Relaxed structures: Au(111) on Li2O(111) (antifluorite structure)

The metal film is strained to fit the substrate, and the learned potential PET-MAD placed it. DFT then relaxed the substrate's upper half and the film's two nearest planes, with the rest of the film rigid.

The strained film alone (36 Au atoms), relaxed in r2SCAN+rVV10:
36
Lattice="-1.6129 8.3807 0 -6.4515 -5.5872 0 0 0 30.3211" pbc="T T F"
Au -5.275 -2.166 17.274
Au -3.118 -0.304 17.277
Au -5.808 0.627 17.27
Au -0.97 1.559 17.265
Au -3.658 2.49 17.268
Au -6.346 3.419 17.271
Au -1.507 4.353 17.264
Au -4.197 5.282 17.269
Au -2.044 7.142 17.264
Au -5.824 -3.762 19.732
Au -3.673 -1.899 19.73
Au -6.362 -0.968 19.732
Au -1.521 -0.039 19.729
Au -4.21 0.895 19.731
Au -6.899 1.826 19.731
Au -2.06 2.755 19.73
Au -4.75 3.687 19.73
Au -2.598 5.548 19.732
Au -6.389 -5.389 22.144
Au -4.238 -3.527 22.144
Au -6.926 -2.596 22.144
Au -2.088 -1.664 22.144
Au -4.776 -0.733 22.144
Au -7.464 0.198 22.144
Au -2.625 1.129 22.144
Au -5.314 2.06 22.144
Au -3.163 3.923 22.144
Au -5.314 -2.285 24.511
Au -3.163 -0.423 24.511
Au -5.851 0.508 24.511
Au -1.013 1.44 24.511
Au -3.701 2.371 24.511
Au -6.389 3.302 24.511
Au -1.55 4.233 24.511
Au -4.238 5.164 24.511
Au -2.088 7.027 24.511

The substrate's slab alone (56 Li and 28 O atoms), relaxed in r2SCAN+rVV10:
84
Lattice="-1.6129 8.3807 0 -6.4515 -5.5872 0 0 0 30.3211" pbc="T T F"
Li -6.456 -3.728 5.5
Li -4.843 -0.935 5.5
Li -1.618 -0.935 5.5
Li -6.456 1.859 5.5
Li -3.231 1.859 5.5
Li -4.843 4.652 5.5
Li -1.618 4.652 5.5
O -6.455 -1.866 6.133
O -3.229 -1.866 6.133
O -4.842 0.928 6.133
O -1.616 0.928 6.133
O -6.455 3.721 6.133
O -3.229 3.721 6.133
O -1.616 6.515 6.133
Li -4.843 -2.796 6.797
Li -6.456 -0.002 6.797
Li -3.23 -0.002 6.797
Li -0.005 -0.002 6.797
Li -4.843 2.791 6.797
Li -1.617 2.791 6.797
Li -3.23 5.585 6.797
Li -6.452 -1.864 8.118
Li -3.226 -1.864 8.118
Li -4.839 0.929 8.118
Li -1.613 0.929 8.118
Li -6.452 3.723 8.118
Li -3.226 3.723 8.118
Li -1.613 6.516 8.118
O -4.837 -2.793 8.782
O -6.449 0 8.782
O -3.224 0 8.782
O -8.062 2.794 8.782
O -4.837 2.794 8.782
O -1.611 2.794 8.782
O -3.224 5.588 8.782
Li -6.452 -3.725 9.442
Li -4.839 -0.931 9.442
Li -1.613 -0.931 9.442
Li -6.452 1.862 9.442
Li -3.226 1.862 9.442
Li -4.839 4.656 9.442
Li -1.613 4.656 9.442
Li -4.839 -2.794 10.759
Li -6.452 0 10.759
Li -3.226 0 10.759
Li 0 0 10.759
Li -4.839 2.794 10.759
Li -1.613 2.794 10.759
Li -3.226 5.587 10.759
O -6.449 -3.725 11.419
O -4.836 -0.931 11.419
O -1.611 -0.931 11.419
O -6.449 1.863 11.419
O -3.224 1.863 11.419
O -4.836 4.656 11.419
O -1.611 4.656 11.419
Li -6.451 -1.86 12.083
Li -3.225 -1.86 12.083
Li -4.838 0.933 12.083
Li -1.612 0.934 12.083
Li -6.451 3.727 12.083
Li -3.225 3.727 12.083
Li -1.612 6.521 12.083
Li -6.454 -3.723 13.407
Li -4.841 -0.929 13.407
Li -1.615 -0.929 13.407
Li -6.454 1.865 13.407
Li -3.228 1.865 13.407
Li -4.841 4.658 13.407
Li -1.615 4.658 13.407
O -6.452 -1.858 14.068
O -3.226 -1.858 14.068
O -4.839 0.936 14.068
O -1.613 0.936 14.068
O -6.452 3.729 14.068
O -3.226 3.729 14.068
O -1.613 6.523 14.068
Li -4.839 -2.791 14.705
Li -6.452 0.003 14.705
Li -3.226 0.003 14.705
Li 0 0.003 14.705
Li -4.839 2.797 14.705
Li -1.613 2.797 14.705
Li -3.226 5.59 14.705

The strained film alone (36 Au atoms), relaxed in r2SCAN+rVV10:
36
Lattice="-1.6129 8.3807 0 -6.4515 -5.5872 0 0 0 30.3211" pbc="T T F"
Au -5.293 -2.201 16.83
Au -3.142 -0.339 16.83
Au -5.83 0.592 16.83
Au -0.992 1.523 16.83
Au -3.68 2.455 16.83
Au -6.368 3.386 16.83
Au -1.529 4.317 16.83
Au -4.217 5.248 16.83
Au -2.067 7.11 16.83
Au -5.835 -3.766 19.301
Au -3.684 -1.904 19.301
Au -6.372 -0.973 19.301
Au -1.534 -0.042 19.301
Au -4.222 0.89 19.301
Au -6.91 1.821 19.301
Au -2.071 2.752 19.301
Au -4.76 3.683 19.301
Au -2.609 5.545 19.301
Au -6.377 -5.338 21.707
Au -4.227 -3.476 21.707
Au -6.915 -2.545 21.707
Au -2.076 -1.614 21.707
Au -4.765 -0.682 21.707
Au -7.453 0.249 21.707
Au -2.614 1.18 21.707
Au -5.302 2.111 21.707
Au -3.152 3.974 21.707
Au -5.302 -2.234 24.075
Au -3.152 -0.372 24.075
Au -5.84 0.559 24.075
Au -1.001 1.49 24.075
Au -3.689 2.422 24.075
Au -6.377 3.353 24.075
Au -1.539 4.284 24.075
Au -4.227 5.215 24.075
Au -2.076 7.077 24.075
